Relaxed structures from a DFT study of these cases:
- an O vacancy with added H near the interface of amorphous Al2O3 on amorphous InGaZnO4
- an O vacancy near the interface of amorphous Al2O3 on amorphous InGaZnO4

They can include metastable forms and reference structures, such as a clean host or a free molecule. Learned potentials proposed many of the starting structures, and made any amorphous part.

A periodic cell (Al52Ga20HIn20O157Zn20, charge +1), relaxed in r2SCAN:
270
Lattice="11 0 0 0 11 0 0 0 25.6374" pbc="T T T"
O 0.765 10.13 0.041
In 2.568 3.824 0.418
O 7.604 9.262 0.351
O 5.728 7.095 0.647
Zn 3.488 0.512 0.662
Ga 5.651 5.205 1.035
Zn 6.965 10.938 1.002
O 5.791 3.118 1.085
In 3.643 7.486 1.054
In 0.226 6.189 1.227
O 1.519 7.808 1.173
O 3.807 5.313 1.285
Zn 10.812 3.02 1.511
O 9.159 6.333 1.512
In 9.174 8.5 1.458
O 0.027 1.103 1.574
O 3.36 9.842 1.622
O 3.02 2.168 1.692
O 8.891 3.509 1.656
Zn 1.44 9.726 1.797
O 0.89 4.427 2.237
O 5.704 0.276 2.465
O 8.531 10.734 2.485
Ga 5.706 2.12 2.559
Zn 8.338 5.283 2.825
O 6.341 5.435 2.835
Ga 10.222 0.282 2.979
O 4.263 7.667 3.097
Ga 2.802 2.084 3.488
O 0.43 9.902 3.492
In 4.225 9.877 3.517
Zn 8.821 2.753 3.576
O 0.84 6.745 3.604
Ga 10.553 8.123 3.683
O 7.072 2.126 3.809
O 4.549 2.76 3.884
Zn 4.856 4.748 3.949
Ga 1.216 4.896 4.011
Zn 2.701 7.183 4.162
In 7.27 10.925 4.221
O 2.978 0.452 4.272
O 9.334 4.438 4.34
In 5.985 7.281 4.293
O 10.035 1.426 4.445
O 1.598 3.041 4.448
O 5.952 9.356 4.539
O 3.082 5.274 4.556
Zn 1.62 10.352 5.035
O 7.86 6.917 5.051
O 2.849 8.854 5.096
Ga 5.706 2.502 5.479
O 6.116 4.315 5.52
O 8.691 10.029 5.532
O 10.548 8.119 5.594
Zn 0.05 2.966 5.669
H 10.844 9.018 5.839
O 0.779 4.968 5.94
O 6.571 0.968 5.983
In 8.214 5.017 5.966
O 4.999 6.854 6.139
In 2.729 4.088 6.383
In 9.652 0.572 6.493
O 4.151 2.419 6.586
In 8.478 8.229 6.625
O 0.566 10.564 6.645
Zn 0.242 6.588 6.812
In 3.816 8.339 6.894
O 9.675 2.633 7.027
Zn 2.819 1.019 7.075
O 1.462 2.486 7.161
O 4.059 10.448 7.301
Zn 5.586 5.436 7.387
O 9.36 6.383 7.382
O 1.63 7.775 7.62
In 6.287 10.883 7.71
O 7.391 4.468 7.806
O 6.92 8.859 7.842
O 3.922 4.562 8.037
Ga 0.761 9.395 8.069
O 8.365 0.436 8.176
In 8.043 2.583 8.532
Ga 4.378 2.787 8.571
O 6.032 1.923 8.669
O 10.042 9.067 8.675
In 0.228 3.037 8.81
Zn 8.51 5.537 9.037
O 4.111 8.363 9.01
O 3.297 1.23 9.13
Ga 3.815 10.261 9.229
O 5.881 6.147 9.274
O 1.921 9.835 9.436
O 10.914 1.083 9.493
O 9.417 3.819 9.63
Zn 2.244 7.591 9.566
In 6.224 8.175 9.696
O 5.618 10.428 9.822
O 1.691 3.893 9.999
In 9.307 10.928 10.017
Zn 1.616 0.61 10.166
O 8.288 7.069 10.239
Ga 9.95 7.904 10.178
O 4.539 3.452 10.393
Ga 4.686 5.313 10.379
O 0.472 6.935 10.368
Zn 6.058 1.306 10.576
O 8.024 1.515 10.603
O 3.193 6.438 10.777
Ga 2.883 3.024 11.203
O 9.748 9.381 11.334
In 1.225 5.357 11.594
In 9.157 2.843 11.732
O 2.186 1.43 11.754
O 3.381 9.373 11.855
O 5.436 5.95 12.037
Zn 7.521 6.281 11.986
Ga 4.215 7.531 12.003
O 5.89 8.506 11.95
O 10.938 3.709 12.175
O 5.203 1.243 12.265
O 8.123 4.539 12.408
Zn 4.988 10.348 12.422
O 2.851 4.271 12.52
O 10.136 1.116 12.79
Ga 0.956 1.289 13.108
Ga 9.803 8.927 13.127
O 8.302 7.745 13.216
Ga 2.28 9.126 13.342
O 0.554 8.258 13.421
Zn 4.351 4.909 13.46
O 3.255 7.346 13.526
Ga 5.935 2.051 13.709
O 0.627 5.584 13.675
O 7.795 2.196 13.787
Ga 6.699 8.441 13.775
Al 0.005 3.986 13.93
O 1.514 10.756 13.944
O 5.878 3.854 14.025
Al 7.761 4.071 14.074
O 6.258 10.196 14.063
O 1.01 2.611 14.357
O 9.499 9.928 14.61
Al 0.673 6.971 14.665
In 9.308 1.058 14.809
O 9.476 3.852 14.847
O 7.476 5.584 15.046
O 3.123 9.238 15.106
O 5.751 7.614 15.222
Al 3.668 7.514 15.337
O 5.33 1.45 15.389
O 4.149 5.699 15.36
O 10.226 7.225 15.614
Al 1.955 10.431 15.684
Al 6.196 10.929 15.673
Al 5.847 5.678 15.849
O 1.997 6.771 15.766
O 3.079 3.401 15.856
Al 1.401 2.526 16.123
Al 2.492 5.054 16.121
Al 8.669 6.47 16.059
Al 9.844 8.963 16.075
O 7.837 0.283 16.237
O 2.246 0.999 16.321
O 10.539 1.872 16.437
Al 4.601 2.751 16.434
O 0.703 4.261 16.386
O 8.207 8.227 16.366
O 0.477 9.652 16.4
Al 9.852 3.572 16.698
O 5.762 4.085 16.796
O 5.552 9.755 16.803
Al 6.53 8.216 16.933
O 8.09 2.773 17.224
O 8.932 5.124 17.204
O 3.997 7.68 17.286
O 6.659 6.387 17.381
Al 7.311 4.283 17.631
O 2.736 10.147 17.701
Al 7.924 1.126 17.789
O 4.293 1.898 17.936
O 2.611 5.222 17.882
Al 4.215 9.321 17.858
O 1.539 2.53 18.117
Al 0.996 9.557 18.114
Al 2.631 1.023 18.166
Al 2.783 6.887 18.333
Al 1.154 4.313 18.512
O 10.279 3.468 18.57
O 1.395 7.915 18.569
O 10.208 9.062 18.591
O 6.508 0.513 18.679
Al 10.906 1.781 18.737
O 6.794 8.501 18.712
O 9.345 0.792 18.779
O 0.884 0.18 18.874
O 0.108 5.711 18.91
Al 7.239 6.79 19.134
O 7.497 4.677 19.348
Al 9.47 5.01 19.299
Al 10.717 7.401 19.294
O 8.959 6.799 19.379
Al 5.103 1.454 19.463
O 4.604 9.33 19.635
Al 9.526 10.284 19.683
Al 6.432 9.945 19.804
O 3.38 0.808 19.909
O 3.531 6.753 19.929
O 1.908 4.248 20.268
O 6.002 6.371 20.335
O 5.962 2.774 20.422
O 0.468 1.889 20.521
O 8.038 10.154 20.539
Al 6.156 4.609 20.739
Al 4.901 7.742 20.724
Al 1.022 0.174 20.761
O 2.084 9.706 20.837
O 5.614 0.303 20.929
Al 2.999 5.45 20.982
O 0.147 7.427 21.011
Al 3.774 10.372 20.997
O 9.733 4.723 21.085
O 10.486 10.361 21.114
Al 1.374 3.032 21.433
O 6.266 8.728 21.454
O 4.429 4.566 21.594
Al 6.539 1.648 21.729
Al 1.709 8.131 21.761
Al 0.163 5.768 21.867
O 3.706 8.296 21.989
O 1.96 6.293 22.115
Al 7.681 9.483 22.128
O 8.23 2.137 22.22
Al 8.765 3.888 22.305
O 7.176 4.722 22.269
O 2.796 2.441 22.366
O 1.098 0.393 22.587
O 0.602 4.026 22.619
O 3.911 10.892 22.819
Al 4.202 3.361 22.87
Al 10.696 10.174 22.887
O 9.148 9.01 22.98
O 5.62 2.281 23.122
O 7.111 10.965 23.125
Al 2.554 0.928 23.287
O 0.836 8.792 23.25
O 10.301 6.056 23.389
O 5.159 6.425 23.567
Al 4.213 7.856 23.604
Al 8.426 1.139 23.731
Al 6.699 5.711 23.669
Al 5.394 10.727 23.786
Al 9.484 7.499 23.886
O 9.984 0.429 24.111
O 9.223 3.836 24.063
Al 0.002 4.279 24.231
O 7.742 7.082 24.176
O 5.457 9.031 24.239
O 4.113 3.441 24.637
O 2.921 8.026 24.752
O 2.233 1.107 24.959
Al 5.644 2.446 25.014
Al 1.157 8.514 25.014
O 7.541 1.864 25.111
O 6.756 4.654 25.131
Al 6.622 8.074 25.168
O 5.244 0.67 25.29
O 0.286 2.757 25.253
O 1.132 5.188 25.267
Al 0.431 0.894 25.374
O 10.384 7.896 25.361
Ga 8.208 3.556 25.607

A periodic cell (Al52Ga20HIn20O157Zn20, charge +1), relaxed in r2SCAN:
270
Lattice="11 0 0 0 11 0 0 0 25.6374" pbc="T T T"
O 7.669 9.268 0.097
In 2.627 3.852 0.467
Zn 3.48 0.534 0.69
O 5.862 7.194 0.794
Zn 6.955 0.026 0.977
O 5.76 3.145 1.124
Ga 5.693 5.254 1.095
In 3.689 7.559 1.071
O 3.851 5.394 1.227
O 1.534 7.812 1.15
In 0.286 6.171 1.292
Zn 10.832 2.998 1.523
O 9.188 6.237 1.461
O 0.009 1.071 1.55
In 9.158 8.372 1.571
O 3.361 9.834 1.608
O 3.024 2.183 1.731
O 8.912 3.487 1.677
Zn 1.431 9.731 1.789
O 0.958 4.378 2.235
O 5.662 0.262 2.433
O 8.469 10.636 2.353
Ga 5.674 2.112 2.581
Zn 8.362 5.266 2.85
Ga 10.154 0.226 2.914
O 6.36 5.417 2.882
O 4.257 7.658 3.118
O 0.354 9.843 3.421
Ga 2.757 2.048 3.532
In 4.173 9.869 3.549
Zn 8.829 2.746 3.622
O 0.814 6.71 3.564
O 7.097 2.07 3.747
O 4.523 2.711 3.926
Ga 10.514 8.094 3.897
Zn 4.887 4.719 4.019
Ga 1.23 4.863 4.019
O 2.843 0.379 4.228
Zn 2.69 7.146 4.159
In 7.242 10.927 4.187
In 5.995 7.296 4.321
O 10.009 1.361 4.364
O 9.35 4.436 4.355
O 1.554 3.012 4.489
O 5.924 9.365 4.531
O 3.091 5.24 4.551
Zn 1.473 10.21 5.021
O 7.871 6.907 5.061
O 2.816 8.815 5.087
O 8.678 10.058 5.457
Ga 5.603 2.46 5.552
O 6.105 4.247 5.551
O 10.613 8.197 5.714
Zn 0.036 3.055 5.752
O 6.501 0.94 5.948
O 0.795 4.999 5.919
In 8.229 5.012 5.992
O 4.983 6.822 6.138
In 9.7 0.559 6.416
In 2.715 4.121 6.436
O 4.032 2.369 6.611
In 8.618 8.257 6.607
Zn 0.232 6.635 6.727
O 0.77 10.807 6.742
O 9.579 2.623 6.925
In 3.8 8.317 6.893
Zn 2.627 0.976 7.109
O 1.4 2.615 7.253
O 4.066 10.42 7.283
Zn 5.602 5.428 7.399
O 9.373 6.338 7.398
O 1.685 7.743 7.61
In 6.29 10.838 7.671
O 7.377 4.458 7.816
O 6.998 8.842 7.819
Ga 0.771 9.357 7.921
O 8.391 0.423 8.109
O 3.955 4.541 8.064
In 8.038 2.558 8.484
O 6.019 1.894 8.627
Ga 4.347 2.734 8.571
O 10.073 9.068 8.628
In 0.235 3.077 8.921
Zn 8.498 5.535 9.033
O 4.136 8.346 9.016
O 3.26 1.194 9.12
Ga 3.813 10.243 9.19
O 5.899 6.138 9.283
O 1.903 9.799 9.373
O 10.903 1.141 9.613
O 9.389 3.804 9.619
Zn 2.237 7.625 9.574
In 6.246 8.172 9.66
O 5.624 10.415 9.805
In 9.311 10.907 9.945
O 1.74 3.919 10.039
Ga 9.97 7.903 10.138
Zn 1.607 0.534 10.18
O 8.302 7.074 10.234
Ga 4.677 5.293 10.348
O 4.547 3.422 10.396
O 0.482 6.937 10.377
Zn 6.063 1.289 10.543
O 8.022 1.488 10.568
O 3.192 6.432 10.77
Ga 2.902 3.006 11.23
O 9.757 9.381 11.297
In 1.26 5.368 11.602
In 9.148 2.818 11.704
O 2.182 1.412 11.752
O 3.371 9.37 11.843
O 5.886 8.502 11.948
O 5.436 5.939 12.021
Zn 7.523 6.266 11.959
Ga 4.218 7.523 11.983
O 10.925 3.715 12.142
O 5.212 1.236 12.247
O 8.124 4.524 12.405
Zn 4.997 10.34 12.378
O 2.861 4.251 12.551
O 10.132 1.133 12.811
Ga 0.954 1.293 13.104
Ga 9.799 8.919 13.085
O 8.302 7.735 13.205
Ga 2.281 9.128 13.333
Zn 4.374 4.912 13.443
O 0.554 8.254 13.412
O 3.262 7.351 13.519
Ga 5.935 2.044 13.693
O 0.638 5.568 13.678
O 7.792 2.192 13.794
Ga 6.697 8.438 13.754
Al 10.985 3.978 13.889
O 1.499 10.753 13.942
O 5.88 3.846 14.036
Al 7.762 4.064 14.071
O 6.261 10.193 14.057
O 0.999 2.621 14.355
O 9.491 9.92 14.574
Al 0.678 6.965 14.65
In 9.308 1.053 14.802
O 9.481 3.861 14.851
O 7.478 5.574 15.056
O 3.107 9.237 15.112
O 5.757 7.616 15.223
Al 3.667 7.516 15.327
O 5.331 1.448 15.38
O 4.151 5.7 15.358
O 10.228 7.218 15.596
Al 1.933 10.43 15.675
Al 6.201 10.928 15.66
Al 5.846 5.68 15.848
O 1.996 6.769 15.764
O 3.074 3.396 15.856
Al 9.838 8.956 16.025
Al 1.392 2.526 16.119
Al 2.501 5.054 16.113
Al 8.677 6.464 16.052
O 7.842 0.277 16.239
O 2.228 0.994 16.321
O 10.534 1.872 16.441
Al 4.605 2.752 16.417
O 0.707 4.258 16.436
O 8.216 8.221 16.374
O 0.453 9.656 16.407
Al 9.853 3.571 16.698
O 5.758 4.088 16.802
O 5.556 9.765 16.805
Al 6.53 8.22 16.924
O 8.09 2.778 17.226
O 8.938 5.129 17.215
O 3.998 7.69 17.281
O 6.655 6.39 17.388
Al 7.31 4.289 17.629
O 2.725 10.152 17.714
Al 7.933 1.13 17.785
Al 4.21 9.332 17.846
O 4.291 1.895 17.919
O 2.624 5.224 17.876
O 1.537 2.52 18.133
Al 0.981 9.559 18.12
Al 2.628 1.024 18.16
Al 2.783 6.891 18.318
Al 1.157 4.316 18.485
O 10.275 3.467 18.584
O 1.4 7.921 18.58
O 10.219 9.064 18.637
O 6.515 0.533 18.688
O 6.789 8.51 18.713
O 9.345 0.799 18.794
Al 10.909 1.784 18.753
O 0.873 0.172 18.907
O 0.121 5.713 18.924
Al 7.244 6.8 19.127
Al 9.476 5.015 19.29
Al 10.72 7.404 19.303
Al 5.098 1.471 19.448
O 7.492 4.676 19.352
O 8.962 6.801 19.378
O 4.602 9.352 19.635
Al 9.537 10.294 19.7
Al 6.434 9.963 19.792
O 3.383 0.829 19.904
O 3.547 6.754 19.909
O 1.937 4.246 20.261
O 6.014 6.389 20.344
O 5.921 2.801 20.427
O 0.466 1.888 20.545
O 8.037 10.161 20.54
Al 6.156 4.629 20.729
Al 4.903 7.763 20.693
Al 1.009 0.174 20.793
O 5.613 0.32 20.933
O 2.097 9.723 20.884
Al 3.008 5.462 20.972
O 0.14 7.432 21.024
Al 3.78 10.416 20.991
O 9.735 4.749 21.086
O 10.474 10.361 21.153
Al 1.386 3.042 21.426
O 6.257 8.743 21.466
Al 6.531 1.673 21.717
O 4.449 4.639 21.669
Al 1.7 8.127 21.77
Al 0.178 5.763 21.867
O 3.714 8.246 21.985
O 1.964 6.292 22.104
Al 7.674 9.505 22.125
O 8.229 2.153 22.198
Al 8.772 3.895 22.282
O 7.168 4.715 22.258
O 2.806 2.443 22.358
O 1.083 0.394 22.634
O 0.601 4.018 22.616
O 3.898 10.911 22.826
Al 4.205 3.36 22.874
Al 10.691 10.174 22.922
O 9.109 9.023 23.044
O 5.621 2.271 23.129
O 7.123 10.988 23.134
Al 2.544 0.951 23.312
O 0.803 8.762 23.263
O 10.383 6.062 23.419
Al 4.218 7.949 23.608
Al 8.427 1.184 23.72
Al 6.787 5.662 23.691
O 5.375 6.655 23.822
Al 5.393 10.818 23.788
Al 9.553 7.491 23.902
O 9.192 3.896 24.037
O 9.937 0.397 24.134
Al 0.002 4.283 24.235
O 7.843 7.015 24.183
O 5.439 9.128 24.256
O 4.139 3.494 24.629
O 2.932 8.038 24.748
O 2.243 1.213 24.981
Al 5.661 2.518 25.046
Al 6.509 7.913 24.99
Al 1.166 8.517 25.033
H 8.287 9.551 25.031
O 7.557 1.884 25.122
O 0.153 2.735 25.227
O 6.758 4.622 25.152
O 5.257 0.728 25.309
O 1.146 5.143 25.298
Al 0.427 0.913 25.373
O 10.362 7.965 25.401
Ga 8.264 3.566 25.629
O 0.845 10.163 25.627

A periodic cell (Al52Ga20HIn20O157Zn20, charge +3), relaxed in HSE06:
270
Lattice="11 0 0 0 11 0 0 0 25.6374" pbc="T T T"
O 7.643 9.451 0.151
O 0.404 9.977 0.243
In 2.627 3.971 0.433
Zn 6.76 0.079 0.517
Zn 3.562 0.578 0.621
O 5.849 7.223 0.71
In 3.715 7.568 1.047
In 9.499 9.172 0.965
O 5.843 3.182 1.059
Ga 5.732 5.31 1.095
O 3.874 5.445 1.206
O 1.528 7.793 1.201
In 0.225 6.22 1.279
Zn 10.971 3.018 1.428
O 9.144 3.765 1.495
O 3.451 9.797 1.454
O 0.113 1.104 1.577
O 3.023 2.234 1.606
H 8.541 6.537 1.611
Zn 1.595 9.691 1.834
O 5.65 0.38 2.029
O 9.289 6.967 2.043
O 0.982 4.476 2.229
Ga 5.941 2.107 2.501
O 9.059 10.279 2.651
O 6.326 5.534 2.898
Ga 10.517 0.299 3.108
O 4.438 7.833 3.097
In 4.645 9.957 3.188
Zn 8.904 3.002 3.343
Ga 2.986 2.047 3.412
O 7.439 1.847 3.478
O 0.459 6.625 3.646
O 0.703 9.854 3.578
O 4.762 2.629 3.862
Zn 9.492 6.224 3.901
O 3.255 0.316 3.997
Zn 5.092 4.618 4.04
Ga 1.373 4.832 3.993
In 6.336 7.343 4.098
O 6.411 9.406 4.127
O 10.071 1.536 4.341
O 1.748 2.923 4.415
In 7.794 10.947 4.371
O 3.208 5.109 4.467
Zn 3.487 6.966 4.496
Ga 0.738 8.206 4.531
O 9.479 4.374 4.551
O 8.091 6.851 5.132
Zn 2.035 10.444 5.09
O 2.497 8.485 5.157
Ga 5.583 2.304 5.62
Zn 10.932 2.876 5.588
O 6.191 4.075 5.616
O 0.883 4.897 5.846
O 6.578 0.836 5.912
O 5.025 6.865 5.919
O 8.959 10.147 5.893
In 8.248 4.818 6.134
O 10.845 8.118 6.088
In 2.681 3.879 6.324
O 3.992 2.171 6.562
O 1.009 10.662 6.727
In 8.784 8.218 6.814
Zn 0.32 6.351 6.961
O 9.588 2.555 7.114
In 3.857 8.146 7.062
In 9.957 0.451 7.157
Zn 2.565 0.894 7.246
O 1.305 2.495 7.17
O 4.119 10.232 7.24
Zn 5.575 5.345 7.396
O 9.431 6.171 7.453
O 1.855 7.456 7.72
Ga 0.83 9.052 7.733
In 6.39 10.765 7.7
O 6.988 8.726 7.785
O 3.924 4.416 7.875
O 7.349 4.433 7.932
O 8.329 0.357 8.501
Ga 4.327 2.686 8.545
O 10.144 8.898 8.527
O 5.977 1.854 8.573
In 7.979 2.536 8.622
In 0.17 3.046 8.841
O 3.271 1.105 9.092
Zn 8.523 5.504 9.122
O 4.19 8.284 9.126
O 10.854 0.962 9.245
O 5.783 6.111 9.24
Ga 3.842 10.16 9.173
O 1.919 9.676 9.258
O 9.407 3.797 9.697
Zn 2.177 7.617 9.714
In 6.279 8.127 9.681
O 5.639 10.385 9.774
Zn 1.543 0.405 10.034
O 1.598 3.904 10.019
Ga 9.938 7.948 10.139
O 8.253 7.095 10.236
O 4.426 3.421 10.33
Ga 4.638 5.285 10.398
O 0.399 6.917 10.443
In 9.303 0.208 10.483
Zn 5.974 1.248 10.534
O 7.867 1.74 10.694
O 3.139 6.381 10.829
Ga 2.787 2.997 11.178
O 9.691 9.369 11.319
O 2.029 1.386 11.576
In 1.153 5.324 11.653
In 9.097 3.022 11.779
O 3.334 9.341 11.822
O 5.391 5.916 12.033
Zn 7.472 6.368 12.033
Ga 4.185 7.502 12.002
O 5.856 8.471 11.989
O 5.158 1.21 12.255
O 10.92 3.672 12.321
O 10.061 1.018 12.362
Zn 4.922 10.321 12.435
O 2.788 4.179 12.55
O 8.084 4.65 12.488
Ga 0.827 1.237 12.941
Ga 9.76 8.946 13.128
O 8.254 7.806 13.265
Ga 2.231 9.1 13.307
O 0.492 8.271 13.426
Zn 4.313 4.848 13.452
O 3.21 7.362 13.522
Ga 5.937 2.009 13.677
O 0.554 5.605 13.674
O 7.811 2.188 13.754
Ga 6.638 8.473 13.811
O 1.452 10.749 13.836
O 5.857 3.807 14.017
Al 0.002 3.995 14.12
Al 7.694 4.096 14.114
O 6.202 10.222 14.089
O 0.692 2.347 14.363
O 9.487 10.033 14.584
Al 0.604 6.989 14.665
In 9.27 1.134 14.872
O 9.366 3.817 14.895
O 7.409 5.607 15.085
O 3.046 9.256 15.085
O 5.695 7.633 15.249
O 4.087 5.705 15.335
Al 3.591 7.529 15.327
O 5.306 1.477 15.372
O 10.155 7.276 15.606
Al 1.863 10.459 15.581
Al 6.148 10.959 15.695
O 3.013 3.389 15.767
O 1.933 6.784 15.757
Al 5.774 5.738 15.863
O 0.632 4.247 16.012
Al 9.79 9.016 16.05
Al 1.343 2.506 16.072
Al 2.411 5.047 16.052
Al 8.601 6.527 16.07
O 7.787 0.351 16.25
O 2.183 0.988 16.286
Al 4.558 2.791 16.382
O 8.147 8.293 16.355
O 0.427 9.687 16.364
O 10.46 1.893 16.555
Al 9.761 3.606 16.712
O 5.696 4.139 16.794
O 5.504 9.779 16.817
Al 6.481 8.25 16.948
O 8.913 5.189 17.221
O 8.03 2.852 17.274
O 3.93 7.69 17.269
O 6.635 6.418 17.394
Al 7.245 4.378 17.63
O 2.698 10.18 17.727
Al 7.862 1.193 17.801
O 2.463 5.216 17.82
Al 4.154 9.33 17.844
O 4.242 1.942 17.886
O 1.503 2.589 18.033
Al 2.592 1.052 18.112
Al 0.961 9.59 18.072
Al 2.7 6.882 18.288
O 10.3 3.553 18.529
Al 10.85 1.808 18.622
O 1.342 7.946 18.554
O 10.175 9.104 18.564
O 6.448 0.564 18.67
Al 1.151 4.301 18.664
O 6.721 8.523 18.728
O 0.826 0.219 18.823
O 9.278 0.85 18.785
O 0.133 5.736 19.052
Al 7.213 6.825 19.154
O 7.452 4.77 19.35
Al 9.443 5.067 19.276
Al 10.69 7.459 19.311
Al 5.053 1.53 19.422
O 8.944 6.851 19.358
O 4.551 9.381 19.634
Al 9.481 10.324 19.637
Al 6.374 10.003 19.793
O 3.333 0.886 19.865
O 3.504 6.752 19.869
O 1.983 4.203 20.292
O 0.453 1.942 20.439
O 5.912 2.864 20.377
O 5.983 6.443 20.384
O 7.997 10.151 20.493
Al 0.955 0.221 20.696
Al 4.846 7.795 20.7
Al 6.131 4.681 20.756
O 2.035 9.752 20.83
O 5.585 0.396 20.918
Al 3.702 10.458 20.909
O 9.694 4.734 21.045
Al 2.984 5.492 20.979
O 0.078 7.513 21.042
O 10.429 10.403 21.076
Al 1.369 3.001 21.438
O 6.18 8.826 21.486
O 4.406 4.637 21.635
Al 6.514 1.756 21.671
Al 0.109 5.778 21.801
Al 1.67 8.161 21.751
O 3.632 8.225 21.985
O 1.879 6.307 22.06
Al 7.663 9.523 22.09
O 8.209 2.185 22.174
Al 8.761 3.937 22.296
O 7.171 4.777 22.287
O 2.765 2.427 22.428
O 1.012 0.467 22.522
O 0.581 4.034 22.574
O 3.842 10.881 22.711
Al 10.663 10.206 22.83
Al 4.162 3.392 22.855
O 9.133 9.031 22.951
O 7.117 0.003 23.089
O 5.634 2.405 23.079
Al 2.488 0.869 23.268
O 10.209 6.009 23.31
O 0.815 8.856 23.289
Al 4.184 7.887 23.6
Al 5.359 10.744 23.59
Al 8.423 1.199 23.675
Al 6.693 5.762 23.684
O 5.162 6.486 23.683
Al 9.469 7.481 23.779
O 9.25 3.733 24.042
O 9.947 0.415 24.13
Al 0.017 4.196 24.201
O 7.743 7.138 24.16
O 5.406 9.097 24.226
O 4.076 3.474 24.625
O 2.887 8.016 24.757
O 2.139 0.685 24.94
Al 5.616 2.533 24.962
Al 1.143 8.451 25.019
O 5.166 0.758 25.052
O 7.528 1.871 25.103
Al 6.63 8.164 25.116
O 0.426 2.682 25.174
O 6.829 4.752 25.167
O 1.026 5.174 25.301
O 10.371 7.722 25.318
Al 0.399 0.845 25.385
Ga 8.219 3.573 25.597
